Relaxed structures: P63/m LaBr3(10-10) on P63/m AcBr3(10-10)

1 cell of LaBr3(10-10) on 1 of AcBr3(10-10), with [0001] along [0001]; the film is strained by +4.2% and +1.4% in the plane and −3.0% along its normal. The learned potential PET-MAD placed the film on the substrate, for up to three pairs of terminations. DFT then relaxed up to 6 Å on each side of the interface, with the rest of the substrate held and the rest of the film rigid, and the same atoms of each slab alone.

The interface (6 Ac, 36 Br and 6 La atoms), relaxed in r2SCAN+rVV10:
48
Lattice="4.706 0 0 0 8.0832 0 0 0 53.76" pbc="T T F"
Br 3.527 5.131 7.024
Br 3.53 1.901 8.448
Ac 1.177 4.107 8.859
Br 1.174 7.277 9.065
Br 3.533 4.882 10.857
Ac 3.524 0.008 11.05
Br 1.177 2.155 11.378
Br 1.177 6.784 12.767
Br 3.53 1.299 13.967
Br 3.53 5.933 15.443
Ac 1.177 0 15.701
Br 1.177 3.19 16.043
Br 3.53 0.852 17.692
Ac 3.53 4.042 18.034
Br 1.177 6.192 18.292
Br 1.177 2.743 19.767
Br 3.53 5.34 20.968
Br 3.53 1.886 22.425
Ac 1.177 4.033 22.687
Br 1.176 7.22 23.019
Br 3.531 4.883 24.678
Ac 3.53 8.069 24.994
Br 1.177 2.135 25.27
Br 1.178 6.784 26.742
Br 3.53 1.209 27.924
Br 3.53 5.935 29.314
La 1.178 8.047 29.583
Br 1.18 3.126 29.843
Br 3.531 0.842 31.481
La 3.533 4.002 31.725
Br 1.18 6.117 32.004
Br 1.181 2.78 33.41
Br 3.533 5.211 34.572
Br 3.537 1.896 35.999
La 1.18 3.993 36.258
Br 1.183 7.149 36.542
Br 3.534 4.884 38.138
La 3.535 8.038 38.426
Br 1.178 2.057 38.684
Br 1.181 6.822 40.11
Br 3.533 1.169 41.273
Br 3.537 5.952 42.701
La 1.179 8.059 42.95
Br 1.187 3.124 43.154
Br 3.536 0.877 44.833
La 3.543 3.961 45.055
Br 1.182 6.163 45.378
Br 1.188 3.063 46.812

The strained slab of P63/m LaBr3(10-10) alone (18 Br and 6 La atoms), relaxed in r2SCAN+rVV10:
24
Lattice="4.706 0 0 0 8.0832 0 0 0 32" pbc="T T F"
Br 3.54 0.878 6.535
Br 3.538 5.86 7.953
La 1.182 8.069 8.287
Br 1.185 3.066 8.501
Br 3.537 0.821 10.18
La 3.536 3.973 10.384
Br 1.182 6.071 10.634
Br 1.184 2.775 12.062
Br 3.536 5.206 13.225
Br 3.54 1.891 14.652
La 1.183 3.988 14.911
Br 1.186 7.144 15.195
Br 3.537 4.879 16.791
La 3.538 8.033 17.079
Br 1.181 2.051 17.337
Br 1.184 6.816 18.763
Br 3.536 1.164 19.926
Br 3.54 5.947 21.354
La 1.182 8.054 21.603
Br 1.19 3.119 21.807
Br 3.539 0.872 23.486
La 3.546 3.956 23.708
Br 1.185 6.158 24.031
Br 1.192 3.058 25.465
